Relaxed structures: P63/mmc Mg(0001) on P63mc MoN(11-20)

13 cells of Mg(0001) on 2 of MoN(11-20), with [2-750] along [0001]; the film is strained by +1.2% and −0.5% in the plane and +0.0% along its normal. The learned potential PET-MAD placed the film on the substrate, for up to three pairs of terminations. DFT then relaxed up to 6 Å on each side of the interface, with the rest of the substrate held and the rest of the film rigid, and the same atoms of each slab alone.

The interface (Mg65Mo80N80), relaxed in r2SCAN+rVV10:
225
Lattice="-11.2741 0 0 -5.6371 -9.9304 0 0 0 38.4" pbc="T T F"
N -12.723 -8.421 6.545
N -7.086 -8.421 6.545
N -9.852 -6.492 6.542
N -4.215 -6.492 6.542
N -12.67 -3.445 6.542
N -7.033 -3.445 6.542
N -9.9 -1.516 6.543
N -4.263 -1.516 6.543
Mo -14.096 -9.929 6.768
Mo -8.459 -9.929 6.768
Mo -14.098 -5.022 6.751
Mo -8.461 -5.022 6.751
Mo -11.279 -4.913 6.751
Mo -5.643 -4.913 6.751
Mo -5.642 -0.01 6.769
Mo -0.005 -0.01 6.769
Mo -11.262 -7.459 7.637
Mo -5.625 -7.459 7.637
Mo -8.445 -2.481 7.638
Mo -2.808 -2.481 7.638
N -15.509 -9.067 7.974
N -9.872 -9.067 7.974
Mo -14.09 -7.423 8.008
Mo -8.453 -7.423 8.008
N -12.631 -5.828 7.96
N -6.993 -5.828 7.96
N -9.813 -4.112 7.963
N -4.176 -4.112 7.963
Mo -11.272 -2.51 8.008
Mo -5.635 -2.51 8.008
N -7.054 -0.872 7.974
N -1.417 -0.872 7.974
Mo -14.08 -9.904 9.421
Mo -8.443 -9.904 9.421
N -12.616 -8.264 9.36
N -6.979 -8.264 9.36
N -9.994 -6.638 9.356
N -4.357 -6.638 9.356
Mo -14.101 -5.071 9.412
Mo -8.464 -5.071 9.412
Mo -11.282 -4.865 9.409
Mo -5.645 -4.865 9.409
N -12.811 -3.299 9.358
N -7.174 -3.299 9.358
N -9.799 -1.673 9.357
N -4.162 -1.673 9.357
Mo -11.26 -0.031 9.417
Mo -5.623 -0.031 9.417
Mo -14.093 -7.408 10.671
Mo -8.456 -7.408 10.671
Mo -11.275 -2.525 10.67
Mo -5.639 -2.525 10.67
N -15.463 -9.115 10.828
N -9.826 -9.115 10.828
N -12.655 -5.793 10.815
N -7.018 -5.793 10.815
N -9.838 -4.14 10.814
N -4.201 -4.14 10.814
N -7.004 -0.819 10.829
N -1.367 -0.819 10.829
Mo -11.275 -7.508 10.915
Mo -5.638 -7.508 10.915
Mo -8.456 -2.421 10.915
Mo -2.819 -2.421 10.915
Mo -11.264 -9.797 12.256
Mo -5.627 -9.797 12.256
N -12.814 -8.275 12.256
N -7.177 -8.275 12.256
N -9.818 -6.619 12.256
N -4.181 -6.619 12.256
Mo -11.299 -4.965 12.256
Mo -8.481 -4.965 12.256
Mo -5.662 -4.965 12.256
Mo -2.844 -4.965 12.256
N -12.637 -3.312 12.256
N -7 -3.312 12.256
N -9.996 -1.655 12.256
N -4.359 -1.655 12.256
Mo -8.446 -0.134 12.256
Mo -2.809 -0.134 12.256
Mo -11.264 -7.515 13.573
Mo -5.627 -7.515 13.573
Mo -8.446 -2.416 13.573
Mo -2.809 -2.416 13.573
N -15.455 -9.104 13.69
N -9.818 -9.104 13.69
N -12.637 -5.792 13.688
N -7 -5.792 13.688
N -9.818 -4.138 13.688
N -4.181 -4.138 13.688
N -7 -0.827 13.69
N -1.362 -0.827 13.69
Mo -14.083 -7.381 13.805
Mo -8.446 -7.381 13.805
Mo -11.264 -2.549 13.805
Mo -5.627 -2.549 13.805
Mo -5.66 -9.899 15.147
N -12.673 -8.285 15.09
N -7.038 -8.287 15.09
N -10.002 -6.62 15.104
N -4.366 -6.628 15.111
Mo -14.083 -5.108 15.132
Mo -8.444 -5.1 15.138
N -12.816 -3.305 15.116
N -7.176 -3.312 15.113
N -9.85 -1.647 15.091
N -4.208 -1.645 15.09
Mo -11.295 -9.896 15.159
Mo -11.264 -4.826 15.165
Mo -5.621 -4.831 15.168
Mo -8.479 -0.031 15.17
Mo -2.833 -0.04 15.161
Mo -8.444 -7.405 16.442
Mo -11.251 -2.511 16.441
Mo -14.08 -7.41 16.458
N -12.622 -5.821 16.55
N -6.978 -5.832 16.534
N -9.787 -4.095 16.54
Mo -5.605 -2.514 16.453
N -15.456 -9.113 16.586
N -9.804 -9.108 16.571
Mo -11.266 -7.563 16.575
Mo -5.633 -7.573 16.571
N -4.138 -4.111 16.556
Mo -8.431 -2.367 16.564
Mo -2.803 -2.361 16.584
N -6.982 -0.828 16.585
N -1.336 -0.815 16.591
N -9.931 -6.588 17.903
N -4.278 -6.617 17.92
Mo -5.627 -4.93 17.944
N -12.745 -3.339 17.936
N -7.038 -3.321 17.91
Mo -11.248 -9.809 17.992
N -12.768 -8.301 17.971
N -7.158 -8.296 17.979
Mo -14.09 -5.059 18.02
Mo -8.448 -4.997 17.958
Mo -11.272 -4.921 17.952
N -9.93 -1.608 17.979
N -4.31 -1.627 17.983
Mo -8.428 -0.092 18.017
Mo -2.797 -0.108 17.989
Mo -5.614 -9.805 18.072
Mo -11.264 -7.484 19.221
Mo -5.65 -7.482 19.197
Mo -14.083 -7.335 19.233
Mo -8.459 -7.212 19.208
Mo -11.201 -2.666 19.159
Mo -8.356 -2.45 19.176
Mo -2.746 -2.365 19.226
N -9.774 -4.049 19.332
Mo -5.536 -2.707 19.262
N -12.64 -5.827 19.394
N -7.019 -5.84 19.361
N -4.152 -4.133 19.366
N -15.467 -9.056 19.526
N -9.823 -9.063 19.465
N -6.971 -0.838 19.475
N -1.358 -0.845 19.499
Mg -8.099 -9.395 20.929
Mg -5.53 -0.049 20.933
Mg -8.604 -0.34 20.984
Mg -4.319 -5.327 21.112
Mg -12.583 -4.575 21.105
Mg -9.623 -3.766 21.433
Mg -7.172 -6.2 21.508
Mg -11.878 -1.54 21.54
Mg -4.835 -8.27 21.645
Mg -13.016 -7.546 21.821
Mg -10.064 -6.954 21.772
Mg -6.778 -2.952 21.781
Mg -3.756 -2.376 21.837
Mg -6.411 -9.57 24.031
Mg -13.873 -5.678 24.011
Mg -10.871 -4.979 24.041
Mg -9.866 -1.915 24.035
Mg -3.806 -0.321 24.004
Mg -5.556 -6.519 24.137
Mg -6.833 -1.085 24.075
Mg -14.608 -8.811 24.16
Mg -8.522 -7.32 24.242
Mg -7.861 -4.316 24.154
Mg -4.835 -3.513 24.239
Mg -1.706 -2.693 24.17
Mg -11.546 -8.038 24.271
Mg -11.22 -9.815 26.713
Mg -8.184 -9.051 26.713
Mg -5.149 -8.287 26.713
Mg -13.388 -7.523 26.713
Mg -10.352 -6.759 26.713
Mg -7.317 -5.995 26.713
Mg -4.282 -5.231 26.713
Mg -12.52 -4.468 26.713
Mg -9.485 -3.704 26.713
Mg -6.45 -2.94 26.713
Mg -3.414 -2.176 26.713
Mg -11.653 -1.412 26.713
Mg -8.618 -0.648 26.713
Mg -6.439 -9.573 29.305
Mg -14.678 -8.809 29.305
Mg -11.643 -8.045 29.305
Mg -8.607 -7.281 29.305
Mg -5.572 -6.517 29.305
Mg -13.811 -5.753 29.305
Mg -10.775 -4.99 29.305
Mg -7.74 -4.226 29.305
Mg -4.705 -3.462 29.305
Mg -1.669 -2.698 29.305
Mg -9.908 -1.934 29.305
Mg -6.873 -1.17 29.305
Mg -3.837 -0.406 29.305
Mg -11.222 -9.816 31.918
Mg -8.186 -9.052 31.918
Mg -5.151 -8.288 31.918
Mg -13.39 -7.524 31.918
Mg -10.354 -6.76 31.918
Mg -7.319 -5.996 31.918
Mg -4.284 -5.232 31.918
Mg -12.522 -4.468 31.918
Mg -9.487 -3.704 31.918
Mg -6.452 -2.941 31.918
Mg -3.416 -2.177 31.918
Mg -11.655 -1.413 31.918
Mg -8.62 -0.649 31.918

The strained slab of P63/mmc Mg(0001) alone (Mg65), relaxed in r2SCAN+rVV10:
65
Lattice="-11.2741 0 0 -5.6371 -9.9304 0 0 0 24" pbc="T T F"
Mg -11.278 -9.81 6.8
Mg -8.245 -9.044 6.798
Mg -5.21 -8.283 6.804
Mg -13.449 -7.519 6.798
Mg -10.414 -6.752 6.8
Mg -7.379 -5.99 6.8
Mg -4.343 -5.225 6.803
Mg -12.581 -4.463 6.801
Mg -9.546 -3.699 6.801
Mg -6.51 -2.934 6.801
Mg -3.473 -2.17 6.8
Mg -11.714 -1.406 6.805
Mg -8.677 -0.644 6.797
Mg -6.492 -9.57 9.415
Mg -14.731 -8.806 9.41
Mg -11.696 -8.043 9.411
Mg -8.66 -7.278 9.412
Mg -5.625 -6.514 9.412
Mg -13.864 -5.751 9.412
Mg -10.825 -4.988 9.412
Mg -7.789 -4.223 9.411
Mg -4.752 -3.461 9.412
Mg -1.72 -2.699 9.412
Mg -9.957 -1.931 9.41
Mg -6.923 -1.167 9.411
Mg -3.887 -0.404 9.41
Mg -11.278 -9.807 11.998
Mg -8.243 -9.044 11.998
Mg -5.208 -8.28 11.998
Mg -13.446 -7.516 11.998
Mg -10.411 -6.752 11.998
Mg -7.376 -5.988 11.998
Mg -4.34 -5.224 11.998
Mg -12.579 -4.46 11.998
Mg -9.544 -3.696 11.998
Mg -6.509 -2.933 11.998
Mg -3.473 -2.169 11.998
Mg -11.712 -1.405 11.998
Mg -8.677 -0.641 11.998
Mg -6.498 -9.566 14.59
Mg -14.737 -8.802 14.59
Mg -11.701 -8.038 14.59
Mg -8.666 -7.274 14.59
Mg -5.631 -6.51 14.59
Mg -13.869 -5.746 14.59
Mg -10.834 -4.982 14.59
Mg -7.799 -4.218 14.59
Mg -4.763 -3.455 14.59
Mg -1.728 -2.691 14.59
Mg -9.967 -1.927 14.59
Mg -6.932 -1.163 14.59
Mg -3.896 -0.399 14.59
Mg -11.28 -9.808 17.203
Mg -8.245 -9.044 17.203
Mg -5.21 -8.281 17.203
Mg -13.448 -7.517 17.203
Mg -10.413 -6.753 17.203
Mg -7.378 -5.989 17.203
Mg -4.342 -5.225 17.203
Mg -12.581 -4.461 17.203
Mg -9.546 -3.697 17.203
Mg -6.51 -2.933 17.203
Mg -3.475 -2.17 17.203
Mg -11.714 -1.406 17.203
Mg -8.678 -0.642 17.203

The interface (Mg65Mo80N80), relaxed in r2SCAN+rVV10:
225
Lattice="-11.2741 0 0 -5.6371 -9.9304 0 0 0 38.4" pbc="T T F"
N -15.461 -8.974 6.538
N -9.823 -8.974 6.538
N -12.641 -5.943 6.55
N -7.004 -5.943 6.55
N -9.821 -3.992 6.546
N -4.184 -3.992 6.546
N -7.008 -0.961 6.542
N -1.371 -0.961 6.542
Mo -11.246 -7.538 6.737
Mo -5.609 -7.538 6.737
Mo -8.424 -2.4 6.739
Mo -2.787 -2.4 6.739
Mo -14.059 -7.394 6.765
Mo -8.422 -7.394 6.765
Mo -11.242 -2.547 6.764
Mo -5.605 -2.547 6.764
Mo -11.28 -9.888 7.835
Mo -5.643 -9.888 7.835
Mo -14.087 -5.022 7.845
Mo -8.45 -5.022 7.845
Mo -8.462 -0.05 7.835
Mo -2.825 -0.05 7.835
Mo -11.267 -4.916 7.855
Mo -5.63 -4.916 7.855
N -12.726 -8.306 7.978
N -7.089 -8.306 7.978
N -9.934 -6.598 7.959
N -4.297 -6.598 7.959
N -12.751 -3.341 7.96
N -7.114 -3.341 7.96
N -9.909 -1.634 7.978
N -4.272 -1.634 7.978
N -12.633 -5.787 9.341
N -6.996 -5.787 9.341
N -9.812 -4.152 9.339
N -4.175 -4.152 9.339
N -15.43 -9.106 9.357
N -9.793 -9.106 9.357
Mo -14.098 -7.342 9.376
Mo -8.461 -7.342 9.376
Mo -11.28 -2.593 9.374
Mo -5.643 -2.593 9.374
N -6.975 -0.832 9.359
N -1.338 -0.832 9.359
Mo -11.276 -7.515 9.454
Mo -5.639 -7.515 9.454
Mo -8.46 -2.418 9.457
Mo -2.823 -2.418 9.457
Mo -11.267 -4.912 10.745
Mo -5.63 -4.912 10.745
Mo -11.269 -9.795 10.784
Mo -5.632 -9.795 10.784
N -12.809 -8.275 10.81
N -7.172 -8.275 10.81
N -9.859 -6.616 10.813
N -4.222 -6.616 10.813
Mo -14.084 -5.022 10.75
Mo -8.447 -5.022 10.75
N -12.674 -3.315 10.815
N -7.037 -3.315 10.815
N -9.992 -1.658 10.809
N -4.355 -1.658 10.809
Mo -8.45 -0.137 10.785
Mo -2.813 -0.137 10.785
Mo -11.264 -7.515 12.119
Mo -5.627 -7.515 12.119
Mo -8.446 -2.416 12.119
Mo -2.809 -2.416 12.119
N -15.455 -9.104 12.236
N -9.818 -9.104 12.236
N -12.637 -5.792 12.233
N -7 -5.792 12.233
N -9.818 -4.138 12.233
N -4.181 -4.138 12.233
N -7 -0.827 12.236
N -1.362 -0.827 12.236
Mo -14.083 -7.381 12.35
Mo -8.446 -7.381 12.35
Mo -11.264 -2.549 12.35
Mo -5.627 -2.549 12.35
N -12.637 -8.277 13.668
N -7 -8.277 13.668
N -9.996 -6.62 13.668
N -4.359 -6.62 13.668
Mo -14.083 -5.099 13.668
Mo -8.446 -5.099 13.668
Mo -11.264 -4.832 13.668
Mo -5.627 -4.832 13.668
N -12.814 -3.31 13.668
N -7.177 -3.31 13.668
N -9.818 -1.654 13.668
N -4.181 -1.654 13.668
Mo -8.481 0 13.668
Mo -5.662 0 13.668
Mo -2.844 0 13.668
Mo -0.025 0 13.668
Mo -14.084 -7.353 15.029
Mo -8.446 -7.355 15.033
Mo -11.263 -2.582 15.017
Mo -5.629 -2.575 15.022
N -15.453 -9.097 15.079
N -9.825 -9.098 15.088
N -12.625 -5.785 15.067
N -6.986 -5.79 15.072
N -9.793 -4.149 15.076
N -4.168 -4.145 15.066
N -6.997 -0.822 15.091
N -1.361 -0.838 15.074
Mo -5.626 -7.51 15.249
Mo -8.451 -2.403 15.241
Mo -2.808 -2.421 15.236
Mo -11.267 -7.498 15.272
Mo -11.279 -9.811 16.507
Mo -5.641 -9.815 16.501
Mo -14.102 -4.989 16.469
Mo -11.279 -4.954 16.462
Mo -8.462 -5.008 16.498
Mo -5.653 -4.946 16.483
N -12.64 -3.322 16.544
N -9.999 -1.659 16.55
N -4.351 -1.651 16.54
Mo -8.466 -0.108 16.515
Mo -2.823 -0.105 16.494
N -12.803 -8.274 16.575
N -7.165 -8.272 16.552
N -9.847 -6.628 16.586
N -4.195 -6.617 16.574
N -7.02 -3.309 16.551
N -15.449 -9.085 17.932
Mo -5.65 -7.516 17.918
N -12.665 -5.832 17.931
N -7.009 -5.807 17.942
N -9.811 -4.121 17.932
N -4.221 -4.119 17.917
Mo -2.813 -2.455 17.877
Mo -8.456 -2.404 17.899
N -1.314 -0.865 17.901
N -6.999 -0.842 17.942
N -9.779 -9.076 17.963
Mo -11.285 -7.531 17.987
Mo -14.088 -7.391 18.137
Mo -8.452 -7.354 18.095
Mo -5.63 -2.536 18.124
Mo -11.247 -2.518 18.153
Mo -14.084 -9.909 19.224
Mo -11.26 -9.918 19.18
Mo -5.645 -9.898 19.219
Mo -8.516 -5.118 19.235
Mo -2.886 -5.039 19.186
Mo -11.325 -4.829 19.157
Mo -5.704 -4.815 19.236
Mo -2.795 -0.167 19.165
N -12.797 -3.413 19.321
N -4.197 -1.579 19.323
N -7.163 -3.34 19.36
N -9.827 -1.586 19.376
N -12.655 -8.33 19.547
N -7.034 -8.324 19.46
N -9.944 -6.635 19.522
N -4.348 -6.598 19.458
Mg -5.702 -7.412 20.932
Mg -8.786 -7.974 20.981
Mg -13.865 -7.04 21.054
Mg -9.949 -2.89 21.063
Mg -6.974 -2.115 21.077
Mg -12.924 -3.752 21.445
Mg -4.076 -1.313 21.45
Mg -11.997 -9.072 21.635
Mg -10.62 -5.877 21.558
Mg -1.187 -0.568 21.746
Mg -15.152 -9.838 21.805
Mg -7.502 -5.075 21.827
Mg -4.516 -4.51 21.79
Mg -6.945 -8.605 24.045
Mg -15.184 -7.836 24.032
Mg -12.141 -7.138 24.044
Mg -8.327 -3.244 24.02
Mg -5.329 -2.548 24.04
Mg -9.974 -9.421 24.061
Mg -9.085 -6.384 24.13
Mg -11.282 -4.085 24.094
Mg -2.313 -1.879 24.134
Mg -2.974 -4.889 24.228
Mg -10.563 -1.085 24.214
Mg -7.464 -0.271 24.189
Mg -6.01 -5.622 24.255
Mg -14.786 -9.678 26.701
Mg -11.751 -8.914 26.701
Mg -8.715 -8.15 26.701
Mg -5.68 -7.386 26.701
Mg -13.919 -6.622 26.701
Mg -10.883 -5.858 26.701
Mg -7.848 -5.094 26.701
Mg -4.813 -4.33 26.701
Mg -13.051 -3.567 26.701
Mg -10.016 -2.803 26.701
Mg -6.981 -2.039 26.701
Mg -3.945 -1.275 26.701
Mg -0.91 -0.511 26.701
Mg -10.005 -9.436 29.294
Mg -6.97 -8.672 29.294
Mg -15.209 -7.908 29.294
Mg -12.174 -7.144 29.294
Mg -9.138 -6.38 29.294
Mg -6.103 -5.616 29.294
Mg -3.067 -4.853 29.294
Mg -11.306 -4.089 29.294
Mg -8.271 -3.325 29.294
Mg -5.236 -2.561 29.294
Mg -2.2 -1.797 29.294
Mg -10.439 -1.033 29.294
Mg -7.404 -0.269 29.294
Mg -14.788 -9.678 31.907
Mg -11.752 -8.915 31.907
Mg -8.717 -8.151 31.907
Mg -5.682 -7.387 31.907
Mg -13.92 -6.623 31.907
Mg -10.885 -5.859 31.907
Mg -7.85 -5.095 31.907
Mg -4.814 -4.331 31.907
Mg -13.053 -3.567 31.907
Mg -10.018 -2.804 31.907
Mg -6.983 -2.04 31.907
Mg -3.947 -1.276 31.907
Mg -0.912 -0.512 31.907

The interface (Mg65Mo80N80), relaxed in r2SCAN+rVV10:
225
Lattice="-11.2741 0 0 -5.6371 -9.9304 0 0 0 40.32" pbc="T T F"
N -7.031 -0.942 7.046
N -1.393 -0.942 7.046
N -9.823 -3.999 7.076
N -4.186 -3.999 7.076
Mo -11.24 -2.503 7.205
Mo -5.603 -2.503 7.205
Mo -8.433 -2.4 7.187
Mo -2.796 -2.4 7.187
N -12.71 -3.398 8.322
N -7.073 -3.398 8.322
N -9.873 -1.59 8.383
N -4.236 -1.59 8.383
N -12.69 -8.374 8.483
N -7.053 -8.374 8.483
N -9.914 -6.528 8.466
N -4.277 -6.528 8.466
Mo -8.53 -4.951 8.502
Mo -2.893 -4.951 8.502
Mo -11.167 -4.874 8.457
Mo -5.53 -4.874 8.457
Mo -8.362 -0.081 8.489
Mo -5.73 -0.061 8.461
Mo -2.725 -0.081 8.489
Mo -0.093 -0.061 8.461
Mo -14.089 -7.385 9.523
Mo -8.452 -7.385 9.523
N -15.476 -9.074 9.702
N -9.838 -9.074 9.702
N -12.646 -5.821 9.707
N -7.009 -5.821 9.707
N -9.85 -4.119 9.841
N -4.212 -4.119 9.841
Mo -11.282 -2.515 9.765
Mo -5.645 -2.515 9.765
N -7.002 -0.856 9.842
N -1.365 -0.856 9.842
Mo -11.27 -7.479 9.873
Mo -5.633 -7.479 9.873
Mo -8.462 -2.458 9.859
Mo -2.825 -2.458 9.859
Mo -11.261 -9.791 11.213
Mo -5.623 -9.791 11.213
N -12.807 -8.261 11.224
N -7.17 -8.261 11.224
N -9.79 -6.657 11.215
N -4.153 -6.657 11.215
Mo -14.062 -4.999 11.204
Mo -11.268 -5.049 11.205
Mo -8.425 -4.999 11.204
Mo -5.631 -5.049 11.205
N -12.627 -3.328 11.222
N -6.99 -3.328 11.222
N -9.979 -1.654 11.224
N -4.342 -1.654 11.224
Mo -8.465 -0.09 11.24
Mo -2.827 -0.09 11.24
Mo -11.264 -7.515 12.538
Mo -5.627 -7.515 12.538
Mo -8.446 -2.416 12.538
Mo -2.809 -2.416 12.538
N -15.455 -9.104 12.655
N -9.818 -9.104 12.655
N -12.637 -5.792 12.652
N -7 -5.792 12.652
N -9.818 -4.138 12.652
N -4.181 -4.138 12.652
N -7 -0.827 12.655
N -1.362 -0.827 12.655
Mo -14.083 -7.381 12.769
Mo -8.446 -7.381 12.769
Mo -11.264 -2.549 12.769
Mo -5.627 -2.549 12.769
N -12.637 -8.277 14.087
N -7 -8.277 14.087
N -9.996 -6.62 14.087
N -4.359 -6.62 14.087
Mo -14.083 -5.099 14.087
Mo -8.446 -5.099 14.087
Mo -11.264 -4.832 14.087
Mo -5.627 -4.832 14.087
N -12.814 -3.31 14.087
N -7.177 -3.31 14.087
N -9.818 -1.654 14.087
N -4.181 -1.654 14.087
Mo -8.481 0 14.087
Mo -5.662 0 14.087
Mo -2.844 0 14.087
Mo -0.025 0 14.087
Mo -14.083 -7.381 15.405
Mo -8.446 -7.381 15.405
Mo -11.264 -2.549 15.405
Mo -5.627 -2.549 15.405
N -15.455 -9.104 15.519
N -9.818 -9.104 15.519
N -12.637 -5.792 15.522
N -7 -5.792 15.522
N -9.818 -4.138 15.522
N -4.181 -4.138 15.522
N -7 -0.827 15.519
N -1.362 -0.827 15.519
Mo -8.451 -2.386 15.614
Mo -2.817 -2.38 15.618
Mo -11.26 -7.517 15.651
Mo -5.627 -7.503 15.662
N -12.805 -8.283 16.945
Mo -5.658 -4.954 16.894
Mo -11.294 -4.935 16.878
N -12.675 -3.317 16.933
N -7.03 -3.328 16.933
N -9.993 -1.653 16.944
N -4.364 -1.654 16.947
Mo -8.459 -0.14 16.935
Mo -2.825 -0.132 16.935
Mo -11.261 -9.809 16.98
Mo -5.621 -9.8 16.977
N -7.181 -8.268 16.957
N -9.839 -6.632 16.968
N -4.194 -6.63 16.955
Mo -14.108 -5.009 16.984
Mo -8.469 -5.013 16.994
Mo -11.287 -7.524 18.296
Mo -5.641 -7.513 18.305
Mo -8.424 -2.468 18.296
Mo -2.799 -2.46 18.284
N -7.033 -0.831 18.327
N -1.393 -0.84 18.331
N -15.391 -9.072 18.409
N -9.771 -9.068 18.413
Mo -14.076 -7.307 18.445
N -12.581 -5.775 18.383
N -6.956 -5.792 18.413
N -9.86 -4.127 18.351
N -4.23 -4.137 18.374
Mo -11.26 -2.52 18.438
Mo -8.459 -7.318 18.518
Mo -5.62 -2.514 18.456
Mo -16.9 -9.918 19.611
Mo -11.296 -9.914 19.635
N -7.043 -8.341 19.729
Mo -14.095 -5.053 19.656
Mo -8.492 -5.068 19.666
N -12.721 -8.302 19.835
N -10.012 -6.561 19.803
N -4.275 -6.593 19.78
Mo -11.263 -4.758 19.847
Mo -5.597 -4.845 19.843
N -7.132 -3.382 19.806
N -12.8 -3.295 19.81
N -9.904 -1.633 19.779
N -4.296 -1.63 19.804
Mo -2.772 -0.06 19.81
Mo -8.403 -0.149 19.854
Mo -11.274 -2.562 21.049
N -9.749 -4.064 21.148
Mo -5.618 -2.664 21.087
Mo -8.425 -2.329 21.102
Mo -2.807 -2.185 21.098
N -6.867 -0.934 21.072
N -1.251 -0.741 21.242
Mg -11.432 -7.316 21.293
N -3.99 -4.129 21.253
Mg -14.677 -7.662 21.402
Mg -6.596 -8.45 21.83
Mg -13.33 -4.627 22.542
Mg -9.4 -9.357 22.614
Mg -8.198 -6.044 22.575
Mg -5.098 -5.271 22.701
Mg -9.727 -0.521 22.949
Mg -6.678 -0.153 22.943
Mg -10.204 -3.837 23.207
Mg -1.311 -1.432 23.316
Mg -7.193 -3.171 23.507
Mg -4.212 -2.355 23.534
Mg -4.621 -7.606 24.7
Mg -12.842 -6.792 24.904
Mg -7.677 -8.262 25.11
Mg -10.718 -9.011 25.504
Mg -9.843 -5.955 25.461
Mg -13.773 -9.754 25.623
Mg -6.784 -5.286 25.586
Mg -3.771 -4.532 25.58
Mg -12.081 -3.666 25.599
Mg -11.131 -0.557 25.724
Mg -9.017 -2.843 25.772
Mg -5.945 -2.061 25.84
Mg -2.89 -1.272 25.825
Mg -8.983 -9.491 28.182
Mg -5.948 -8.727 28.182
Mg -14.187 -7.963 28.182
Mg -11.151 -7.199 28.182
Mg -8.116 -6.435 28.182
Mg -5.081 -5.671 28.182
Mg -13.319 -4.907 28.182
Mg -10.284 -4.144 28.182
Mg -7.249 -3.38 28.182
Mg -4.213 -2.616 28.182
Mg -1.178 -1.852 28.182
Mg -9.417 -1.088 28.182
Mg -6.382 -0.324 28.182
Mg -13.764 -9.732 30.774
Mg -10.728 -8.969 30.774
Mg -7.693 -8.205 30.774
Mg -4.658 -7.441 30.774
Mg -12.896 -6.677 30.774
Mg -9.861 -5.913 30.774
Mg -6.826 -5.149 30.774
Mg -3.791 -4.385 30.774
Mg -12.029 -3.621 30.774
Mg -8.994 -2.858 30.774
Mg -5.959 -2.094 30.774
Mg -2.923 -1.33 30.774
Mg -11.162 -0.566 30.774
Mg -8.981 -9.49 33.387
Mg -5.946 -8.726 33.387
Mg -14.185 -7.962 33.387
Mg -11.149 -7.198 33.387
Mg -8.114 -6.434 33.387
Mg -5.079 -5.67 33.387
Mg -13.318 -4.907 33.387
Mg -10.282 -4.143 33.387
Mg -7.247 -3.379 33.387
Mg -4.212 -2.615 33.387
Mg -1.176 -1.851 33.387
Mg -9.415 -1.087 33.387
Mg -6.38 -0.323 33.387
